Relaxed crystal structures

V2Mo2O11 (P-1), relaxed in r2SCAN+U:
{"group": "P-1", "cell": {"a": 3.725, "b": 4.159, "c": 13.153, "alpha": 90.17, "beta": 98.29, "gamma": 89.41}, "sites": [["V", "2i", 0.2031, 0.8956, 0.414], ["Mo", "2i", 0.1318, 0.0891, 0.1412], ["O", "1a", 0, 0, 0], ["O", "2i", 0.1115, 0.4976, 0.1401], ["O", "2i", 0.1453, 0.0035, 0.2827], ["O", "2i", 0.2057, 0.5164, 0.4112], ["O", "2i", 0.2804, 0.0124, 0.5595], ["O", "2i", 0.4021, -0.002, 0.8576]]}

WMoO6 (P-1), relaxed in r2SCAN+U:
{"group": "P-1", "cell": {"a": 7.272, "b": 7.561, "c": 7.769, "alpha": 89.98, "beta": 90.97, "gamma": 90.02}, "sites": [["Mo", "2i", 0.2515, 0.0297, 0.2876], ["W", "2i", 0.2499, 0.5292, 0.2132], ["W", "2i", 0.2478, 0.0357, 0.7834], ["Mo", "2i", 0.2507, 0.5365, 0.716], ["O", "2i", -0.0011, 0.0376, 0.2161], ["O", "2i", 0.5016, 0.5347, 0.2857], ["O", "2i", 0.0003, 0.4623, 0.2201], ["O", "2i", 0.4996, 0.9655, 0.2834], ["O", "2i", 0.2831, 0.2601, 0.2878], ["O", "2i", 0.2163, 0.7607, 0.2137], ["O", "2i", 0.208, 0.2603, 0.7296], ["O", "2i", 0.2914, 0.7601, 0.7675], ["O", "2i", 0.2871, 0.0458, 0.0053], ["O", "2i", 0.2139, 0.5442, 0.4953], ["O", "2i", 0.2863, 0.4863, 0.9954], ["O", "2i", 0.2133, 0.9856, 0.5031]]}

Nb2Mo2O11 (P-1), relaxed in r2SCAN+U:
{"group": "P-1", "cell": {"a": 3.871, "b": 3.986, "c": 13.871, "alpha": 89.79, "beta": 98.35, "gamma": 89.78}, "sites": [["Nb", "2i", 0.1994, 0.9321, 0.4041], ["Mo", "2i", 0.1476, 0.0831, 0.1333], ["O", "1a", 0, 0, 0], ["O", "2i", 0.1065, 0.5128, 0.1327], ["O", "2i", 0.1406, -0.003, 0.2672], ["O", "2i", 0.1994, 0.4869, 0.4052], ["O", "2i", 0.2818, 0.0074, 0.5606], ["O", "2i", 0.4072, -0.0255, 0.866]]}

MoReO6 (Fm-3m), relaxed in r2SCAN+U:
{"group": "Fm-3m", "cell": {"a": 7.534}, "sites": [["Re", "4a", 0, 0, 0], ["Mo", "4b", 0.5, 0.5, 0.5], ["O", "24e", 0.2475, 0, 0]]}

WMoO6 (R3), relaxed in r2SCAN+U:
{"group": "R3", "cell": {"a": 5.275, "c": 13.366}, "sites": [["Mo", "3a", 0, 0, 0.021], ["W", "3a", 0, 0, 0.5207], ["O", "9b", 0.568, 0.0021, 0.2499], ["O", "9b", 0.4355, 0.0009, 0.7497]]}
